Relaxed structures: InAs0.875Sb0.125/In0.125Al0.875As0.375Sb0.625 on GaSb(001)

Each layer is strained to the substrate's lattice, and an alloy is one quasirandom cell.

A superlattice of the two layers (Al20As28In28Sb20), relaxed in r2SCAN:
96
Lattice="8.6394 0 0 0 8.6394 0 0 0 36.324" pbc="T T T"
In 4.182 4.298 0.732
In 0.128 4.301 0.808
In 4.318 0.015 0.879
In 8.636 0.016 0.948
Sb 6.453 4.314 2.331
As 2.178 0.007 2.421
As 6.457 0.006 2.422
As 2.18 4.313 2.42
In 2.179 2.156 3.936
In 2.167 6.484 3.933
In 6.455 2.1 3.991
In 6.468 6.541 3.987
As 0.01 2.152 5.428
As 4.304 2.152 5.494
As 0.01 6.488 5.463
As 4.305 6.488 5.483
In 0 4.298 6.945
In 0.007 0.022 6.957
In 4.32 4.323 6.988
In 4.311 8.636 7.001
As 2.143 0.021 8.474
As 6.495 0.02 8.479
As 2.144 4.3 8.478
As 6.496 4.299 8.478
In 2.086 6.49 9.935
In 2.165 2.149 10.016
In 6.475 2.161 10.033
In 6.563 6.478 9.951
As 0.01 2.149 11.52
As 0.014 6.498 11.526
As 4.309 2.139 11.557
Sb 4.315 6.49 11.571
In 0.067 4.32 12.997
In 0.006 0.009 13.06
In 4.238 4.218 13.146
In 4.324 0.089 13.209
As 2.112 0.021 14.639
As 6.536 0.026 14.65
As 2.1 4.3 14.653
Sb 6.526 4.302 14.705
In 2.121 6.487 16.135
In 2.085 2.153 16.176
In 6.564 2.047 16.309
In 6.531 6.599 16.261
As 4.286 2.123 17.616
As 4.287 6.521 17.626
As 0.05 6.517 17.817
As 0.052 2.126 17.87
Al 0.023 4.333 19.08
In 4.315 4.318 19.056
In 4.219 0.007 19.167
Al 0.111 8.632 19.186
As 2.066 0.005 20.692
Sb 6.561 0.006 20.697
Sb 2.087 4.314 20.711
Sb 6.565 4.313 20.688
Al 2.128 2.03 22.121
Al 2.135 6.606 22.088
Al 6.499 2.16 22.237
Al 6.492 6.478 22.204
Sb 0.035 2.126 23.748
Sb 4.276 2.124 23.704
Sb 0.035 6.512 23.686
Sb 4.275 6.514 23.657
Al 0.129 4.349 25.186
Al 4.187 4.344 25.181
Al 0.008 8.607 25.286
Al 4.311 8.612 25.282
Sb 6.488 4.349 26.581
As 2.149 4.363 26.611
As 2.148 8.604 26.595
As 6.493 8.586 26.584
Al 2.127 2.154 27.821
Al 6.519 2.031 27.911
Al 2.144 6.499 27.98
Al 6.501 6.585 28.065
Sb 4.294 2.132 29.29
As 4.294 6.527 29.251
Sb 0.035 2.133 29.442
As 0.035 6.523 29.398
In 4.317 4.435 30.825
Al 0.012 4.453 30.798
Al 0.106 8.52 30.903
In 4.215 8.543 30.93
Sb 6.577 4.365 32.44
As 2.045 8.589 32.43
Sb 6.571 8.596 32.439
Sb 2.066 4.352 32.451
Al 2.109 2.021 33.807
Al 6.509 2.157 33.923
Al 2.112 6.601 33.89
Al 6.505 6.483 34.019
Sb 4.272 2.106 35.346
Sb 0.032 2.111 35.441
Sb 4.268 6.526 35.414
Sb 0.035 6.525 35.506
